Relaxed structures: I4/mmm Ca4Sb2O(001) on Fm-3m PbTe(100)

1 cell of Ca4Sb2O(001) on 1 of PbTe(100), with [100] along [011]; the film is strained by −1.7% and −1.7% in the plane and +1.0% along its normal. The learned potential PET-MAD placed the film on the substrate, for up to three pairs of terminations. DFT then relaxed up to 6 Å on each side of the interface, with the rest of the substrate held and the rest of the film rigid, and the same atoms of each slab alone.

The interface (12 Ca, 3 O, 7 Pb, 6 Sb and 7 Te atoms), relaxed in r2SCAN+rVV10:
35
Lattice="4.6017 0 0 0 4.6017 0 0 0 57.6" pbc="T T F"
Te 2.296 2.303 6.729
Pb 4.596 0.011 6.879
Pb 2.304 2.302 9.851
Te 0 4.597 9.951
Pb 0 0 13.244
Te 2.301 2.301 13.244
Te 0 0 16.498
Pb 2.301 2.301 16.498
Pb 0 0 19.752
Te 2.301 2.301 19.752
Pb 2.301 2.29 22.933
Te 0 4.59 23.011
Te 2.3 2.286 26.192
Pb 4.6 4.584 26.332
Ca 2.298 2.28 29.253
Sb 4.599 4.581 29.645
O 2.298 2.28 31.947
Ca 4.599 2.28 31.933
Ca 2.298 4.581 31.933
Sb 4.599 4.581 34.211
Ca 2.298 2.28 34.652
Ca 4.598 4.581 37.397
Sb 2.298 2.28 37.84
Ca 4.599 2.28 40.128
Ca 2.298 4.581 40.131
O 4.599 4.581 40.13
Sb 2.298 2.28 42.42
Ca 4.599 4.581 42.861
Ca 2.298 2.28 45.606
Sb 4.599 4.581 46.048
Ca 4.599 2.279 48.345
Ca 2.297 4.579 48.344
O 2.298 2.279 48.407
Sb 4.596 4.581 50.658
Ca 2.296 2.28 50.916

The strained slab of I4/mmm Ca4Sb2O(001) alone (12 Ca, 3 O and 6 Sb atoms), relaxed in r2SCAN+rVV10:
21
Lattice="4.6017 0 0 0 4.6017 0 0 0 35.84" pbc="T T F"
Ca 2.298 2.276 7.128
Sb 4.595 4.577 7.386
O 2.299 2.275 9.634
Ca 4.6 2.272 9.701
Ca 2.3 4.574 9.701
Sb 4.599 4.577 12.006
Ca 2.299 2.276 12.448
Ca 4.599 4.577 15.192
Sb 2.299 2.276 15.635
Ca 4.6 2.276 17.923
Ca 2.298 4.577 17.926
O 4.599 4.577 17.925
Sb 2.299 2.276 20.215
Ca 4.599 4.577 20.657
Ca 2.298 2.276 23.401
Sb 4.599 4.577 23.844
Ca 4.599 2.275 26.14
Ca 2.298 4.575 26.139
O 2.298 2.275 26.202
Sb 4.596 4.577 28.454
Ca 2.297 2.276 28.712
